Relaxed surfaces of CsTe8Rh48 (P-42m)

Miller indices refer to the conventional cell with roughly a = 5.4 Å, c = 33.9 Å. A slab's termination, or an adsorbate's site, needn't be the most stable one. Unless it was free, the lattice is the bulk crystal's, which may come from another functional.

A (001) slab (1 Cs, 48 Rh and 8 Te atoms), relaxed in r2SCAN+rVV10:
57
Lattice="5.4083 0 0 0 5.4083 0 0 0 47.5471" pbc="T T F"
Te 4.056 1.352 8.179
Te 1.352 4.056 8.179
Rh 0 0 9.939
Rh 2.704 0 9.929
Rh 0 2.704 9.929
Rh 2.704 2.704 9.939
Rh 1.352 1.352 11.813
Rh 4.056 1.352 11.82
Rh 1.352 4.056 11.82
Rh 4.056 4.056 11.813
Rh 0 0 13.688
Rh 2.704 0 13.693
Rh 0 2.704 13.693
Rh 2.704 2.704 13.688
Rh 1.352 1.352 15.577
Rh 4.056 1.352 15.565
Rh 1.352 4.056 15.565
Rh 4.056 4.056 15.577
Rh 0 0 17.438
Rh 2.704 0 17.45
Rh 0 2.704 17.45
Rh 2.704 2.704 17.44
Rh 1.352 1.352 19.324
Rh 4.057 1.351 19.336
Rh 1.351 4.057 19.336
Rh 4.057 4.057 19.324
Te 2.704 0 21.079
Te 0 2.704 21.079
Cs 0 0 23.774
Te 2.704 0 26.468
Te 0 2.704 26.468
Rh 1.351 1.351 28.211
Rh 4.057 1.352 28.223
Rh 1.352 4.057 28.223
Rh 4.057 4.057 28.211
Rh 0 0 30.11
Rh 2.704 0 30.097
Rh 0 2.704 30.097
Rh 2.704 2.704 30.107
Rh 1.352 1.352 31.982
Rh 4.056 1.352 31.97
Rh 1.352 4.056 31.97
Rh 4.056 4.056 31.982
Rh 0 0 33.859
Rh 2.704 0 33.854
Rh 0 2.704 33.854
Rh 2.704 2.704 33.859
Rh 1.352 1.352 35.727
Rh 4.056 1.352 35.734
Rh 1.352 4.056 35.734
Rh 4.056 4.056 35.727
Rh 0 0 37.608
Rh 2.704 0 37.618
Rh 0 2.704 37.618
Rh 2.704 2.704 37.608
Te 1.352 1.352 39.368
Te 4.056 4.056 39.368

A (111) slab (3 Cs, 144 Rh and 24 Te atoms), relaxed in r2SCAN+rVV10 with the first 57 atoms held:
171
Lattice="7.6485 0 0 3.8242 34.1829 0 0 0 27.3234" pbc="T T F"
Te 5.736 17.414 11.99
Te 9.561 17.414 11.99
Te 1.912 1.6 12.134
Te 5.736 1.6 12.134
Rh 3.824 19.159 12.187
Rh 7.648 19.158 12.187
Rh 3.824 3.332 12.331
Rh 7.648 3.332 12.327
Rh 5.737 21.03 12.397
Rh 9.56 21.03 12.397
Rh 1.912 5.205 12.54
Rh 5.736 5.205 12.54
Rh 3.824 22.884 12.606
Rh 7.648 22.884 12.606
Rh 3.824 7.08 12.751
Rh 7.648 7.08 12.751
Rh 5.736 24.749 12.816
Rh 9.561 24.749 12.816
Rh 1.912 8.938 12.96
Rh 5.736 8.938 12.96
Rh 3.824 26.613 13.026
Rh 7.648 26.611 13.026
Rh 3.824 10.799 13.17
Rh 7.648 10.799 13.17
Rh 5.738 28.498 13.238
Rh 9.559 28.498 13.238
Rh 1.912 12.68 13.381
Rh 5.736 12.68 13.381
Te 3.824 14.416 13.577
Te 7.648 14.416 13.577
Cs 7.648 32.899 13.734
Rh 5.736 18.936 14.086
Rh 9.561 18.936 14.086
Rh 1.913 3.129 14.23
Rh 5.736 3.129 14.23
Rh 3.824 20.808 14.297
Rh 7.648 20.808 14.297
Rh 3.824 5.005 14.442
Rh 7.648 5.003 14.441
Rh 5.736 22.678 14.507
Rh 9.561 22.678 14.507
Rh 1.912 6.853 14.65
Rh 5.736 6.853 14.65
Rh 3.824 24.549 14.718
Rh 7.648 24.549 14.718
Rh 3.824 8.732 14.861
Rh 7.648 8.732 14.861
Rh 5.736 26.411 14.927
Rh 9.561 26.411 14.927
Rh 1.912 10.594 15.071
Rh 5.736 10.594 15.071
Rh 3.824 28.273 15.138
Rh 7.648 28.273 15.136
Rh 3.824 12.458 15.281
Rh 7.648 12.457 15.281
Te 5.736 30.016 15.333
Te 9.561 30.016 15.333
Te 1.927 2.469 7.914
Te 5.722 2.469 7.914
Te 5.737 18.182 7.886
Te 9.56 18.182 7.886
Rh 3.824 19.762 8.415
Rh 7.648 19.764 8.414
Rh 3.824 4.019 8.518
Rh 7.648 3.984 8.532
Rh 5.736 21.511 8.684
Rh 9.561 21.511 8.684
Rh 1.904 5.727 8.84
Rh 5.745 5.727 8.84
Rh 3.824 23.319 8.932
Rh 7.648 23.318 8.932
Rh 3.824 7.52 9.104
Rh 7.648 7.524 9.104
Rh 5.737 25.155 9.152
Rh 9.56 25.155 9.152
Rh 1.912 9.33 9.306
Rh 5.736 9.33 9.306
Rh 3.824 26.924 9.327
Rh 7.648 26.927 9.331
Rh 5.735 28.632 9.344
Rh 9.561 28.632 9.344
Rh 3.824 11.148 9.441
Rh 7.648 11.148 9.441
Te 3.824 14.578 9.381
Te 7.648 14.579 9.382
Cs 3.824 33.662 9.439
Rh 1.912 12.927 9.556
Rh 5.736 12.927 9.556
Rh 5.737 19.345 10.237
Rh 9.56 19.345 10.237
Rh 1.914 3.53 10.351
Rh 5.735 3.53 10.351
Rh 3.824 21.226 10.512
Rh 7.648 21.226 10.512
Rh 3.824 5.409 10.662
Rh 7.648 5.408 10.659
Rh 5.736 23.09 10.736
Rh 9.561 23.09 10.736
Rh 1.912 7.274 10.903
Rh 5.736 7.274 10.903
Rh 3.824 24.931 10.976
Rh 7.648 24.929 10.975
Rh 3.824 9.167 11.11
Rh 7.648 9.167 11.111
Rh 5.739 26.818 11.174
Rh 9.558 26.818 11.174
Rh 1.912 11.043 11.291
Rh 5.736 11.043 11.291
Rh 3.824 28.69 11.284
Rh 7.648 28.7 11.287
Te 5.729 30.389 11.26
Te 9.568 30.389 11.26
Rh 3.824 12.928 11.432
Rh 7.648 12.928 11.432
Te 1.912 17.041 16.002
Te 5.736 17.041 16.002
Rh 3.824 18.737 16.034
Rh 7.648 18.737 16.034
Te 1.906 1.237 16.199
Te 5.743 1.237 16.199
Rh 3.824 2.915 16.18
Rh 7.648 2.925 16.184
Rh 5.737 20.618 16.16
Rh 9.56 20.618 16.16
Rh 1.914 4.804 16.303
Rh 5.734 4.804 16.303
Rh 3.824 22.496 16.343
Rh 7.648 22.496 16.345
Rh 3.824 6.689 16.509
Rh 7.648 6.687 16.508
Rh 5.737 24.334 16.58
Rh 9.56 24.334 16.58
Rh 1.912 8.483 16.71
Rh 5.737 8.483 16.71
Rh 3.824 26.2 16.813
Rh 7.648 26.198 16.811
Rh 3.824 10.351 16.935
Rh 7.648 10.351 16.936
Rh 5.737 28.09 17.114
Rh 9.559 28.09 17.114
Rh 1.912 12.221 17.224
Rh 5.736 12.221 17.224
Te 3.824 13.869 17.572
Te 7.648 13.869 17.572
Rh 5.736 18.77 17.949
Rh 9.561 18.77 17.949
Rh 3.824 20.493 17.991
Rh 7.648 20.493 17.992
Cs 3.824 32.136 18.014
Rh 1.912 2.98 18.124
Rh 5.737 2.98 18.124
Rh 3.824 4.68 18.141
Rh 7.648 4.684 18.145
Rh 5.737 22.273 18.176
Rh 9.56 22.273 18.176
Rh 1.913 6.447 18.34
Rh 5.736 6.447 18.34
Rh 3.824 24.102 18.389
Rh 7.648 24.106 18.389
Rh 3.824 8.304 18.553
Rh 7.648 8.303 18.553
Rh 5.729 25.905 18.627
Rh 9.568 25.905 18.627
Rh 1.912 10.077 18.749
Rh 5.736 10.077 18.749
Rh 3.824 27.647 18.926
Rh 7.648 27.615 18.939
Rh 3.824 11.755 19.086
Rh 7.648 11.756 19.086
Te 5.751 29.17 19.548
Te 9.546 29.17 19.548

A (102) slab (3 Cs, 144 Rh and 24 Te atoms), relaxed in r2SCAN+rVV10 with the first 77 atoms held:
171
Lattice="5.4083 0 0 0 35.6489 0 0 0 31.7482" pbc="T T F"
Te 0 34.107 12.445
Te 4.056 11.977 12.493
Rh 0 16.722 12.585
Rh 2.704 16.73 12.588
Rh 1.352 4.123 12.83
Rh 4.056 4.109 12.826
Rh 1.352 22.514 13.011
Rh 4.056 22.501 13.007
Rh 0 9.894 13.249
Rh 2.704 9.902 13.252
Te 1.352 14.646 13.343
Te 2.704 28.166 13.392
Rh 0 1.915 13.546
Rh 2.704 1.925 13.549
Rh 0 20.309 13.728
Rh 2.704 20.302 13.725
Rh 1.352 7.689 13.966
Rh 4.056 7.697 13.968
Rh 1.352 26.085 14.147
Rh 4.057 26.096 14.15
Cs 0 30.726 14.207
Rh 1.352 35.367 14.266
Rh 4.057 35.356 14.263
Rh 1.352 18.114 14.448
Rh 4.056 18.107 14.445
Rh 0 5.494 14.686
Rh 2.704 5.501 14.688
Rh 0 23.889 14.867
Rh 2.704 23.878 14.864
Te 2.704 33.286 15.022
Te 1.352 11.157 15.07
Rh 0 15.909 15.164
Rh 2.704 15.901 15.162
Rh 1.352 3.289 15.403
Rh 4.056 3.302 15.407
Rh 1.352 21.68 15.583
Rh 4.056 21.694 15.587
Rh 0 9.082 15.828
Rh 2.704 9.073 15.826
Te 4.056 13.826 15.92
Te 0 27.345 15.968
Rh 0 1.107 16.127
Rh 2.704 1.094 16.123
Rh 0 19.481 16.302
Rh 2.704 19.489 16.304
Rh 1.352 6.876 16.545
Rh 4.056 6.868 16.543
Rh 1.351 25.275 16.729
Rh 4.057 25.264 16.725
Rh 1.351 34.536 16.838
Rh 4.057 34.547 16.842
Rh 1.352 17.286 17.022
Rh 4.056 17.294 17.024
Rh 0 4.681 17.265
Rh 2.704 4.674 17.263
Rh 0 23.055 17.44
Rh 2.704 23.068 17.444
Te 4.056 10.336 17.647
Te 0 32.466 17.599
Rh 0 15.081 17.739
Rh 2.704 15.089 17.741
Rh 1.352 2.482 17.984
Rh 4.056 2.468 17.979
Rh 1.352 20.873 18.164
Rh 4.056 20.86 18.16
Rh 0 8.253 18.402
Rh 2.704 8.261 18.405
Te 1.352 13.005 18.497
Te 2.704 26.525 18.545
Rh 0 0.274 18.699
Rh 2.704 0.284 18.703
Rh 0 18.668 18.881
Rh 2.704 18.661 18.879
Rh 1.352 6.048 19.119
Rh 4.056 6.056 19.122
Rh 1.352 24.444 19.301
Rh 4.057 24.455 19.303
Te 2.705 29.128 7.417
Te 1.348 17.707 7.845
Cs 5.404 32.043 8.361
Rh 5.405 3.637 8.535
Rh 2.708 3.589 8.564
Rh 2.714 21.959 8.729
Rh 5.395 21.96 8.741
Te 1.345 11.761 8.771
Rh 1.357 9.194 8.882
Rh 4.059 9.211 8.948
Rh 1.371 27.532 8.899
Rh 4.034 27.529 8.898
Rh 1.318 1.501 9.105
Rh 4.09 1.496 9.111
Rh 1.35 19.828 9.25
Rh 4.053 19.808 9.361
Rh 0.002 7.116 9.622
Rh 2.705 7.111 9.621
Te 2.699 35.013 9.659
Rh 0.005 25.497 9.765
Rh 2.701 25.485 9.796
Rh 2.714 17.628 10.009
Rh 5.401 17.631 10.016
Rh 1.347 4.982 10.286
Rh 4.063 4.969 10.306
Rh 1.353 23.331 10.466
Rh 4.049 23.335 10.465
Te 5.407 28.899 10.53
Rh 2.708 10.697 10.659
Rh 5.403 10.697 10.662
Te 4.058 15.513 10.656
Rh 0 2.75 10.995
Rh 2.702 2.733 11.021
Rh 0.006 21.104 11.201
Rh 2.696 21.113 11.204
Rh 1.352 8.507 11.428
Rh 4.053 8.522 11.414
Rh 4.071 26.937 11.548
Rh 1.338 26.945 11.553
Rh 1.362 0.503 11.66
Rh 4.048 0.507 11.667
Rh 1.352 18.916 11.893
Rh 4.057 18.918 11.896
Rh 2.709 6.296 12.145
Rh 5.4 6.308 12.156
Rh 2.705 24.701 12.315
Rh 5.403 24.705 12.283
Rh 1.353 33.694 19.51
Rh 4.062 33.687 19.515
Rh 1.351 16.476 19.564
Rh 4.061 16.458 19.589
Rh 2.713 3.884 19.785
Rh 5.4 3.873 19.794
Cs 5.404 29.338 19.903
Rh 2.706 22.252 19.989
Rh 5.408 22.254 19.957
Te 1.353 9.469 20.277
Rh 2.713 14.231 20.346
Rh 5.395 14.229 20.344
Rh 1.358 1.705 20.496
Rh 4.054 1.708 20.503
Rh 1.356 20.046 20.68
Rh 4.052 20.05 20.688
Rh 2.713 7.411 21.034
Rh 5.408 7.408 21.039
Te 2.697 31.892 20.966
Rh 0.002 35.21 21.17
Rh 2.709 35.213 21.168
Te 5.405 25.604 21.304
Te 4.053 12.243 21.399
Rh 2.707 17.838 21.409
Rh 5.404 17.84 21.411
Rh 1.35 5.159 21.636
Rh 4.061 5.133 21.678
Rh 1.36 23.469 21.863
Rh 4.047 23.465 21.858
Rh 4.054 15.726 22.143
Rh 1.353 15.752 22.083
Rh 0.013 3.012 22.357
Rh 2.693 3.007 22.37
Rh 0.003 21.378 22.525
Rh 2.694 21.364 22.54
Rh 1.361 33.539 22.51
Rh 4.064 33.517 22.49
Rh 0.045 13.71 22.945
Rh 2.658 13.714 22.949
Rh 1.361 0.832 23.028
Rh 4.048 0.825 23.031
Te 4.06 8.391 23.062
Rh 1.344 19.229 23.145
Rh 4.059 19.228 23.142
Rh 0.049 6.304 23.498
Rh 2.663 6.301 23.494
Te 5.401 34.686 24.428

A (112) slab (3 Cs, 144 Rh and 24 Te atoms), relaxed in r2SCAN+rVV10 with the first 71 atoms held:
171
Lattice="7.6485 0 0 0 34.8188 0 0 0 28.1544" pbc="T T F"
Te 1.912 1.361 11.921
Te 5.736 1.361 11.921
Rh 1.912 19.22 12.022
Rh 5.736 19.22 12.022
Rh 1.912 10.82 12.091
Rh 5.736 10.82 12.091
Rh 1.91 28.818 12.223
Rh 5.738 28.818 12.223
Rh 0 3.06 12.305
Rh 3.824 3.061 12.302
Rh 0 21.058 12.436
Rh 3.824 21.058 12.436
Rh 0 12.65 12.503
Rh 3.824 12.65 12.503
Rh 1.912 4.9 12.718
Rh 5.736 4.9 12.718
Rh 1.912 22.893 12.849
Rh 5.736 22.893 12.849
Rh 0 6.741 13.132
Rh 3.824 6.741 13.132
Cs 0 33.139 13.196
Rh 0 24.731 13.263
Rh 3.824 24.731 13.263
Rh 1.912 8.565 13.543
Rh 5.736 8.565 13.543
Te 1.912 17.096 13.504
Te 5.736 17.096 13.504
Rh 1.912 26.558 13.674
Rh 5.736 26.558 13.674
Rh 0 18.809 13.889
Rh 3.824 18.808 13.889
Rh 0 10.392 13.954
Rh 3.824 10.392 13.954
Rh 0 28.387 14.086
Rh 3.824 28.386 14.087
Rh 1.912 2.652 14.171
Rh 5.737 2.652 14.171
Rh 1.912 20.646 14.303
Rh 5.736 20.646 14.303
Rh 1.912 12.238 14.37
Rh 5.736 12.238 14.37
Te 1.912 30.097 14.471
Te 5.736 30.097 14.471
Rh 0 4.493 14.586
Rh 3.824 4.491 14.586
Rh 0 22.466 14.713
Rh 3.824 22.466 14.713
Te 0 13.943 14.754
Te 3.824 13.943 14.754
Rh 1.912 6.308 14.995
Rh 5.736 6.308 14.995
Rh 1.912 24.297 15.125
Rh 5.736 24.297 15.125
Rh 0 8.153 15.41
Rh 3.824 8.153 15.41
Rh 0 26.127 15.537
Rh 3.824 26.125 15.537
Te 1.912 0.521 15.652
Te 5.736 0.521 15.652
Rh 1.912 9.98 15.822
Rh 5.736 9.98 15.822
Rh 1.912 18.38 15.753
Rh 5.736 18.38 15.753
Rh 0 2.221 16.033
Rh 3.824 2.22 16.036
Rh 1.914 27.978 15.954
Rh 5.735 27.978 15.954
Rh 0 11.81 16.234
Rh 3.824 11.81 16.233
Rh 0 20.218 16.167
Rh 3.824 20.218 16.167
Te 1.902 2.659 7.836
Te 5.747 2.659 7.836
Rh 1.912 20.335 8.323
Rh 5.736 20.335 8.323
Rh 0 4.139 8.594
Rh 3.824 4.113 8.601
Rh 0 21.975 8.844
Rh 3.824 21.975 8.843
Rh 1.918 5.812 9.095
Rh 5.73 5.812 9.095
Cs 3.824 34.267 9.089
Rh 1.912 23.717 9.25
Rh 5.736 23.717 9.25
Rh 0 7.566 9.549
Rh 3.824 7.57 9.549
Te 1.912 18.061 9.598
Te 5.736 18.061 9.598
Rh 0 25.522 9.648
Rh 3.824 25.524 9.649
Rh 1.912 9.341 9.942
Rh 5.737 9.341 9.942
Rh 1.909 27.318 10.035
Rh 5.739 27.318 10.035
Rh 0 19.675 10.118
Rh 3.824 19.675 10.118
Rh 0 11.146 10.284
Rh 3.824 11.145 10.283
Rh 0 29.069 10.35
Rh 3.824 29.063 10.343
Rh 1.912 3.468 10.361
Rh 5.737 3.468 10.361
Te 1.915 30.746 10.363
Te 5.734 30.746 10.363
Rh 1.912 12.904 10.623
Rh 5.737 12.904 10.623
Rh 1.912 21.492 10.616
Rh 5.736 21.492 10.616
Te 0 14.56 10.667
Te 3.824 14.56 10.668
Rh 0 5.303 10.873
Rh 3.824 5.303 10.871
Rh 0 23.327 11.054
Rh 3.824 23.328 11.053
Rh 1.912 7.131 11.313
Rh 5.736 7.131 11.313
Rh 1.912 25.141 11.428
Rh 5.736 25.141 11.428
Rh 0 8.989 11.722
Rh 3.824 8.988 11.722
Rh 0 26.97 11.826
Rh 3.824 26.972 11.827
Rh 1.912 4.076 16.412
Rh 5.737 4.076 16.412
Rh 1.912 22.046 16.553
Rh 5.737 22.046 16.553
Rh 0 5.925 16.828
Rh 3.824 5.924 16.828
Rh 0 23.863 16.922
Rh 3.824 23.862 16.921
Rh 1.912 7.691 17.221
Rh 5.736 7.691 17.221
Cs 3.824 32.271 17.258
Rh 1.913 25.705 17.353
Rh 5.735 25.705 17.353
Rh 0 9.527 17.647
Rh 3.824 9.526 17.647
Te 1.912 16.457 17.579
Te 5.736 16.457 17.579
Rh 0 18.122 17.622
Rh 3.824 18.123 17.622
Rh 1.912 1.97 17.892
Rh 5.737 1.97 17.892
Rh 0 27.502 17.859
Rh 3.824 27.515 17.861
Rh 1.912 19.873 17.963
Rh 5.737 19.873 17.963
Rh 1.912 11.356 18.14
Rh 5.737 11.356 18.14
Rh 0 3.703 18.188
Rh 3.824 3.705 18.19
Rh 0 21.673 18.335
Rh 3.824 21.673 18.335
Te 1.902 29.093 18.435
Te 5.747 29.093 18.435
Rh 1.912 5.473 18.612
Rh 5.736 5.473 18.612
Te 0 12.961 18.654
Te 3.824 12.96 18.654
Rh 1.912 23.475 18.725
Rh 5.736 23.475 18.725
Rh 0 7.309 19.03
Rh 3.824 7.309 19.03
Rh 0 25.198 19.136
Rh 3.824 25.201 19.133
Rh 1.912 9.056 19.418
Rh 5.736 9.056 19.418
Rh 1.914 26.814 19.674
Rh 5.734 26.814 19.674
Rh 0 10.692 19.934
Rh 3.824 10.692 19.934

A (101) slab (2 Cs, 96 Rh and 16 Te atoms), relaxed in r2SCAN+rVV10 with the first 51 atoms held:
114
Lattice="5.4083 0 0 0 34.3962 0 0 0 28.7426" pbc="T T F"
Rh 0 26.885 12.043
Rh 2.704 26.874 12.041
Rh 1.351 3.311 12.396
Rh 4.057 3.322 12.399
Rh 0 12.806 12.54
Rh 2.704 12.814 12.541
Rh 1.352 21.113 12.493
Rh 4.056 21.105 12.492
Te 0 30.467 12.614
Rh 1.352 7.036 12.99
Rh 4.056 7.023 12.988
Rh 1.352 24.809 13.082
Rh 4.056 24.822 13.084
Te 0 1.378 13.459
Rh 0 19.039 13.532
Rh 2.704 19.031 13.531
Rh 1.352 10.732 13.579
Rh 4.056 10.741 13.58
Rh 1.351 28.534 13.676
Rh 4.057 28.523 13.673
Rh 0 4.961 14.029
Rh 2.704 4.972 14.031
Rh 0 22.742 14.122
Rh 2.704 22.75 14.123
Te 1.352 14.327 14.151
Rh 0 8.67 14.62
Rh 2.704 8.678 14.621
Te 4.056 17.093 14.592
Rh 0 26.446 14.712
Rh 2.704 26.459 14.714
Rh 1.352 2.897 15.07
Rh 4.057 2.886 15.069
Rh 0 12.389 15.212
Rh 2.704 12.38 15.21
Rh 1.352 20.679 15.163
Rh 4.056 20.687 15.164
Te 2.704 30.042 15.284
Rh 1.352 6.598 15.659
Rh 4.056 6.611 15.661
Cs 0 32.695 15.707
Rh 1.352 24.397 15.755
Rh 4.056 24.383 15.752
Te 2.704 0.953 16.129
Rh 4.056 10.307 16.249
Rh 0 18.606 16.202
Rh 2.704 18.615 16.203
Rh 1.352 10.315 16.251
Rh 1.352 28.098 16.343
Rh 4.057 28.109 16.344
Rh 0 4.549 16.702
Rh 2.704 4.535 16.699
Rh 0.044 20.186 8.205
Rh 2.664 20.185 8.207
Rh 0.012 23.597 8.925
Rh 2.692 23.606 8.938
Te 2.713 29.733 8.895
Te 4.063 18.19 8.954
Rh 2.701 27.209 9.43
Rh 5.402 27.226 9.504
Cs 0.008 32.593 9.606
Rh 1.309 3.959 9.771
Rh 4.096 3.96 9.776
Rh 4.056 21.604 9.835
Rh 1.353 21.588 9.886
Rh 1.341 7.428 10.445
Rh 1.351 25.248 10.433
Rh 4.056 25.24 10.436
Te 2.7 1.97 10.54
Rh 4.065 7.439 10.461
Te 4.051 13.608 10.514
Rh 0 19.49 10.808
Rh 2.706 19.488 10.804
Rh 1.359 11.099 11.047
Rh 4.06 11.078 10.964
Rh 1.359 28.957 10.974
Rh 4.053 28.959 10.974
Rh 0 5.413 11.41
Rh 2.701 5.415 11.375
Rh 2.706 23.177 11.496
Rh 5.402 23.17 11.503
Te 1.352 17.545 11.874
Rh 2.705 9.1 11.954
Rh 5.408 9.106 11.956
Rh 0.005 22.326 16.813
Rh 2.702 22.335 16.818
Te 4.055 13.871 16.94
Rh 2.705 8.247 17.221
Rh 5.406 8.246 17.234
Rh 5.407 25.988 17.35
Rh 2.709 26.06 17.336
Rh 4.058 20.324 17.696
Rh 1.351 2.483 17.761
Rh 4.055 2.484 17.765
Rh 1.357 20.343 17.784
Rh 0.007 11.889 17.9
Rh 2.702 11.892 17.907
Te 1.348 17.813 18.223
Rh 1.349 6.193 18.325
Rh 4.058 6.197 18.334
Rh 1.372 23.97 18.316
Rh 4.042 23.979 18.325
Te 0.005 28.27 18.662
Rh 1.353 9.786 18.9
Rh 4.055 9.869 18.879
Rh 2.702 4.209 19.243
Rh 5.404 4.226 19.316
Rh 1.449 26.205 19.571
Rh 3.968 26.221 19.574
Te 0.007 1.72 19.806
Rh 2.721 7.798 19.847
Rh 5.388 7.792 19.839
Te 1.342 12.058 20.218
Rh 2.787 10.01 21.129
Rh 5.316 9.991 21.13

A (102) slab (3 Cs, 144 Rh and 24 Te atoms), relaxed in r2SCAN+rVV10 with the first 73 atoms held:
171
Lattice="5.4083 0 0 0 35.6489 0 0 0 31.7311" pbc="T T F"
Rh 0 4.389 12.632
Rh 2.704 4.376 12.628
Rh 0 22.763 12.807
Rh 2.704 22.771 12.81
Rh 4.056 10.15 13.048
Rh 1.352 10.158 13.05
Rh 4.057 28.546 13.23
Rh 1.351 28.557 13.234
Rh 1.351 2.169 13.343
Rh 4.057 2.18 13.348
Rh 1.352 20.568 13.527
Rh 4.056 20.576 13.53
Rh 0 7.963 13.77
Rh 2.704 7.955 13.768
Rh 0 26.337 13.945
Rh 2.704 26.35 13.95
Te 0 0.099 14.104
Te 4.056 13.618 14.152
Rh 0 18.362 14.244
Rh 2.704 18.371 14.247
Rh 1.352 5.764 14.489
Rh 4.056 5.75 14.485
Rh 4.056 24.142 14.665
Rh 1.352 24.155 14.67
Rh 0 11.535 14.908
Rh 2.704 11.543 14.91
Te 1.352 16.287 15.002
Te 2.704 29.807 15.05
Rh 0 3.555 15.205
Rh 2.704 3.566 15.208
Rh 2.704 21.943 15.384
Rh 0 21.95 15.386
Rh 1.352 9.33 15.624
Rh 4.056 9.338 15.627
Rh 1.352 27.726 15.806
Rh 4.057 27.737 15.809
Rh 4.057 1.348 15.922
Rh 1.352 1.359 15.925
Cs 0 32.367 15.866
Rh 4.056 19.748 16.104
Rh 1.352 19.755 16.107
Rh 0 7.135 16.345
Rh 2.704 7.142 16.347
Rh 0 25.53 16.526
Rh 2.704 25.519 16.523
Te 1.352 12.798 16.729
Te 2.704 34.927 16.681
Rh 0 17.55 16.823
Rh 2.704 17.542 16.821
Rh 1.352 4.93 17.061
Rh 4.056 4.943 17.066
Rh 1.352 23.321 17.242
Rh 4.056 23.335 17.246
Rh 0 10.723 17.487
Rh 2.704 10.714 17.484
Te 4.056 15.467 17.579
Te 0 28.986 17.627
Rh 0 2.748 17.786
Rh 2.704 2.735 17.782
Rh 0 21.122 17.961
Rh 2.704 21.13 17.963
Rh 1.352 8.517 18.204
Rh 4.056 8.509 18.201
Rh 1.351 26.916 18.388
Rh 4.057 26.905 18.384
Rh 1.351 0.528 18.497
Rh 4.057 0.539 18.501
Rh 1.352 18.927 18.681
Rh 4.056 18.935 18.683
Rh 0 6.322 18.924
Rh 2.704 6.314 18.921
Rh 0 24.696 19.099
Rh 2.704 24.709 19.103
Te 4.054 14.323 7.983
Rh 1.392 4.143 8.256
Rh 4.007 4.132 8.26
Rh 1.347 22.256 8.544
Rh 4.06 22.308 8.513
Te 2.711 30.412 8.647
Te 0 2.041 8.667
Rh 2.714 9.53 8.788
Rh 5.394 9.534 8.786
Rh 2.699 27.828 8.842
Rh 5.406 27.841 8.917
Rh 2.73 20.169 9.098
Rh 5.38 20.161 9.104
Rh 1.357 7.389 9.422
Rh 4.048 7.38 9.41
Rh 2.723 12.93 9.587
Rh 5.383 12.936 9.59
Rh 1.351 25.76 9.601
Rh 4.056 25.764 9.603
Te 1.357 18.031 9.659
Cs 0.001 33.313 9.749
Rh 2.704 5.258 10.125
Rh 5.405 5.273 10.101
Rh 2.712 23.637 10.28
Rh 5.398 23.625 10.294
Rh 1.346 10.946 10.493
Rh 4.055 10.945 10.515
Rh 1.363 29.36 10.588
Rh 4.048 29.359 10.591
Rh 1.344 3.004 10.714
Rh 4.062 2.997 10.709
Rh 1.352 21.396 10.998
Rh 4.056 21.401 10.979
Rh 2.702 8.749 11.249
Rh 5.406 8.747 11.245
Te 1.35 14.323 11.216
Rh 0.004 27.195 11.405
Rh 2.705 27.162 11.399
Te 2.703 0.943 11.475
Rh 0.007 19.163 11.647
Rh 2.697 19.16 11.641
Rh 1.348 6.547 11.975
Rh 4.062 6.558 11.971
Rh 1.347 24.952 12.126
Rh 4.064 24.968 12.136
Rh 2.702 12.373 12.299
Rh 5.405 12.377 12.299
Te 4.056 17.106 12.398
Te 0.004 30.652 12.365
Te 4.056 11.979 19.333
Rh 2.702 16.712 19.432
Rh 5.405 16.708 19.432
Te 0.004 34.082 19.366
Rh 1.347 4.133 19.605
Rh 4.064 4.117 19.595
Rh 1.348 22.538 19.756
Rh 4.062 22.527 19.76
Rh 0.007 9.922 20.084
Rh 2.697 9.925 20.09
Rh 0.004 1.89 20.327
Rh 2.705 1.923 20.332
Te 2.703 28.142 20.256
Te 1.35 14.762 20.515
Rh 2.702 20.336 20.482
Rh 5.406 20.338 20.486
Rh 1.352 7.689 20.733
Rh 4.056 7.684 20.752
Rh 1.344 26.081 21.017
Rh 4.062 26.089 21.022
Rh 1.363 35.374 21.143
Rh 4.048 35.375 21.14
Rh 1.346 18.139 21.238
Rh 4.055 18.14 21.216
Rh 5.398 5.46 21.437
Rh 2.712 5.448 21.451
Rh 2.704 23.827 21.606
Rh 5.405 23.812 21.63
Cs 0.001 31.421 21.982
Rh 1.351 3.325 22.13
Rh 4.056 3.321 22.129
Te 1.357 11.054 22.072
Rh 5.383 16.15 22.141
Rh 2.723 16.155 22.144
Rh 1.357 21.696 22.309
Rh 4.048 21.705 22.322
Rh 2.73 8.916 22.633
Rh 5.38 8.924 22.627
Rh 5.406 1.244 22.814
Rh 2.699 1.257 22.889
Rh 2.714 19.555 22.944
Rh 5.394 19.551 22.945
Te 0 27.044 23.064
Te 2.711 34.322 23.084
Rh 1.347 6.829 23.187
Rh 4.06 6.777 23.218
Rh 1.392 24.942 23.475
Rh 4.007 24.953 23.472
Te 4.054 14.762 23.748
